Relaxed structures: P63mc CdSe(10-10) on F-43m InP(111)A

2 cells of CdSe(10-10) on 4 of InP(111)A, with [1-213] along [10-1]; the film is strained by +2.3% and −3.8% in the plane and +1.1% along its normal. The learned potential PET-MAD placed the film on the substrate, for up to three pairs of terminations. DFT then relaxed up to 6 Å on each side of the interface, with the rest of the substrate held and the rest of the film rigid, and the same atoms of each slab alone.

The interface (24 Cd, 28 In, 28 P and 24 Se atoms), relaxed in r2SCAN+rVV10:
104
Lattice="8.3241 0 0 4.162 7.2089 0 0 0 60.48" pbc="T T F"
In 2.091 1.187 7.899
P 10.403 6.005 8.978
P 4.055 2.339 9.194
P 8.444 2.329 9.186
P 6.247 6.134 9.198
In 6.249 3.601 9.711
In 10.407 3.769 10.121
In 8.472 7.127 10.126
In 12.339 7.119 10.122
P 6.243 3.603 12.406
P 4.159 7.205 12.65
P 2.084 3.61 12.651
P 8.328 7.207 12.652
In 2.081 1.202 13.419
In 6.243 1.202 13.419
In 4.162 4.806 13.419
In 8.324 4.806 13.419
P 2.081 1.202 15.968
P 6.243 1.202 15.968
P 4.162 4.806 15.968
P 8.324 4.806 15.968
In 4.162 2.403 16.817
In 8.324 2.403 16.817
In 6.243 6.007 16.817
In 10.405 6.007 16.817
P 4.162 2.403 19.366
P 8.324 2.403 19.366
P 6.243 6.007 19.366
P 10.405 6.007 19.366
In 0 0 20.216
In 4.162 0 20.216
In 2.081 3.604 20.216
In 6.243 3.604 20.216
P 0 0 22.764
P 4.162 0 22.764
P 2.081 3.604 22.764
P 6.243 3.604 22.764
In 2.081 1.202 23.614
In 6.243 1.202 23.614
In 4.162 4.806 23.614
In 8.324 4.806 23.614
P 6.253 1.204 26.141
P 2.08 1.19 26.186
P 4.179 4.821 26.152
P 8.312 4.811 26.172
In 4.179 2.414 26.96
In 8.314 2.404 27.016
In 10.411 6.011 26.976
In 6.237 6 27.091
P 4.186 2.398 29.507
P 10.436 6.041 29.496
P 8.328 2.36 29.574
P 6.199 5.998 29.677
In 10.397 3.637 30.149
In 6.281 3.568 30.331
In 8.337 7.175 30.274
Cd 8.276 0.01 30.444
Se 4.642 0.297 32.793
Se 2.164 3.654 32.757
Cd 4.345 4.998 33.089
Se 6.397 3.476 33.219
Se 8.233 0.302 33.351
Cd 2.351 1.129 33.606
Cd 8.412 5.09 33.581
Cd 5.502 3.146 35.882
Cd 11.702 6.802 35.892
Se 3.2 1.868 36.026
Se 9.428 5.455 36.02
Cd 9.62 3.167 37.221
Cd 7.539 6.772 37.221
Se 7.322 1.835 37.251
Se 5.241 5.439 37.251
Se 4.198 0.036 39.693
Cd 6.503 1.361 39.724
Se 2.117 3.641 39.693
Cd 4.422 4.965 39.724
Se 0.038 0.032 41.04
Cd 2.337 1.365 41.009
Se 6.281 3.637 41.04
Cd 8.58 4.97 41.009
Se 3.157 1.839 43.481
Cd 5.462 3.163 43.512
Se 9.4 5.443 43.481
Cd 11.705 6.768 43.512
Se 7.322 1.835 44.828
Cd 9.62 3.167 44.798
Se 5.241 5.439 44.828
Cd 7.539 6.772 44.798
Se 4.198 0.036 47.27
Cd 6.503 1.361 47.301
Se 2.117 3.641 47.27
Cd 4.422 4.965 47.301
Cd 2.297 1.342 48.528
Cd 8.54 4.946 48.528
Se 8.325 0.011 48.648
Se 6.244 3.616 48.648
Se 3.093 1.792 51.025
Se 9.336 5.397 51.025
Cd 5.454 3.161 51.175
Cd 11.697 6.765 51.175
Cd 9.158 2.889 51.703
Cd 7.076 6.494 51.703
Se 7.113 1.716 52.586
Se 5.032 5.32 52.586

The strained slab of P63mc CdSe(10-10) alone (24 Cd and 24 Se atoms), relaxed in r2SCAN+rVV10:
48
Lattice="8.3241 0 0 4.162 7.2089 0 0 0 34.56" pbc="T T F"
Se 10.228 3.515 6.955
Se 8.147 7.12 6.956
Cd 6.026 1.097 7.833
Cd 3.945 4.701 7.833
Cd 2.329 1.357 8.366
Cd 8.572 4.961 8.367
Se 6.205 3.603 8.515
Se 12.447 7.208 8.514
Se 3.114 1.815 10.895
Se 9.357 5.42 10.895
Cd 5.414 3.138 11.009
Cd 11.657 6.742 11.009
Cd 9.613 3.166 12.239
Cd 7.532 6.77 12.239
Se 7.314 1.833 12.269
Se 5.233 5.437 12.269
Se 4.19 0.035 14.711
Cd 6.495 1.359 14.742
Se 2.109 3.639 14.711
Cd 4.414 4.964 14.742
Cd 2.329 1.364 16.027
Cd 8.572 4.968 16.027
Se 0.031 0.031 16.058
Se 6.274 3.635 16.058
Se 3.15 1.837 18.5
Cd 5.455 3.162 18.53
Se 9.393 5.441 18.5
Cd 11.698 6.766 18.53
Se 7.314 1.833 19.846
Cd 9.613 3.166 19.816
Se 5.233 5.437 19.846
Cd 7.532 6.77 19.816
Se 4.19 0.035 22.288
Cd 6.495 1.359 22.319
Se 2.109 3.639 22.288
Cd 4.414 4.964 22.319
Cd 2.29 1.34 23.546
Cd 8.533 4.944 23.546
Se 8.318 0.009 23.666
Se 6.237 3.614 23.666
Se 3.085 1.791 26.043
Se 9.328 5.395 26.043
Cd 5.447 3.159 26.193
Cd 11.69 6.763 26.193
Cd 9.15 2.888 26.721
Cd 7.069 6.492 26.721
Se 7.106 1.714 27.604
Se 5.025 5.319 27.604

The interface (24 Cd, 28 In, 28 P and 24 Se atoms), relaxed in r2SCAN+rVV10:
104
Lattice="8.3241 0 0 4.162 7.2089 0 0 0 60.48" pbc="T T F"
P 4.209 2.432 7.922
P 8.28 2.431 7.919
P 6.242 5.951 7.919
In 0.385 0.223 9.02
In 3.786 0.215 9.013
In 2.081 3.165 9.019
In 6.245 3.604 8.995
P 10.407 3.626 11.529
P 8.344 7.197 11.528
P 12.468 7.197 11.53
P 6.245 3.603 11.556
In 2.082 1.201 12.395
In 6.243 1.217 12.38
In 4.178 4.798 12.38
In 8.311 4.798 12.379
P 2.081 1.202 14.936
P 6.243 1.202 14.936
P 4.162 4.806 14.936
P 8.324 4.806 14.936
In 4.162 2.403 15.785
In 8.324 2.403 15.785
In 6.243 6.007 15.785
In 10.405 6.007 15.785
P 4.162 2.403 18.334
P 8.324 2.403 18.334
P 6.243 6.007 18.334
P 10.405 6.007 18.334
In 0 0 19.183
In 4.162 0 19.183
In 2.081 3.604 19.183
In 6.243 3.604 19.183
P 0 0 21.732
P 4.162 0 21.732
P 2.081 3.604 21.732
P 6.243 3.604 21.732
In 2.081 1.202 22.582
In 6.243 1.202 22.582
In 4.162 4.806 22.582
In 8.324 4.806 22.582
P 2.081 1.202 25.13
P 6.243 1.202 25.13
P 4.162 4.806 25.13
P 8.324 4.806 25.13
In 4.157 2.402 25.97
In 8.322 2.408 25.954
In 6.245 6.002 26.011
In 10.404 6.007 25.981
P 4.15 2.399 28.512
P 8.254 2.466 28.488
P 10.391 6.029 28.539
P 6.204 5.961 28.581
In 8.287 0.086 29.348
In 10.374 3.591 29.275
In 8.274 7.207 29.357
In 6.196 3.565 29.575
P 5.044 7.13 31.698
Se 4.774 0.176 31.948
Se 2.235 3.669 31.959
Cd 4.643 4.713 32.008
Cd 6.45 2.338 32.111
Cd 2.664 1.304 33.107
Cd 8.822 5.133 33.383
Se 8.159 0.854 33.56
Se 6.374 4.305 33.975
Se 3.245 1.723 35.738
Se 9.64 5.418 35.888
Cd 11.931 6.713 35.872
Cd 5.507 3 36.072
Se 7.504 1.79 37.227
Cd 9.803 3.123 37.196
Se 5.423 5.395 37.227
Cd 7.721 6.728 37.196
Cd 6.685 1.317 39.699
Se 2.299 3.597 39.668
Cd 4.604 4.921 39.699
Se 8.542 7.201 39.668
Cd 2.519 1.321 40.985
Se 6.463 3.593 41.015
Cd 8.762 4.926 40.985
Se 4.382 7.197 41.015
Se 3.339 1.794 43.457
Cd 5.644 3.119 43.488
Se 9.583 5.399 43.457
Cd 11.887 6.723 43.488
Se 7.504 1.79 44.804
Cd 9.803 3.123 44.773
Se 5.423 5.395 44.804
Cd 7.721 6.728 44.773
Se 2.299 3.597 47.245
Se 8.542 7.201 47.245
Cd 6.685 1.317 47.276
Cd 4.604 4.921 47.276
Cd 2.479 1.298 48.504
Cd 8.722 4.902 48.504
Se 6.426 3.571 48.623
Se 4.346 7.176 48.623
Se 3.275 1.748 51
Se 9.518 5.353 51
Cd 5.636 3.116 51.151
Cd 11.88 6.721 51.151
Cd 9.34 2.845 51.678
Cd 7.258 6.45 51.678
Se 7.295 1.672 52.562
Se 5.214 5.276 52.562
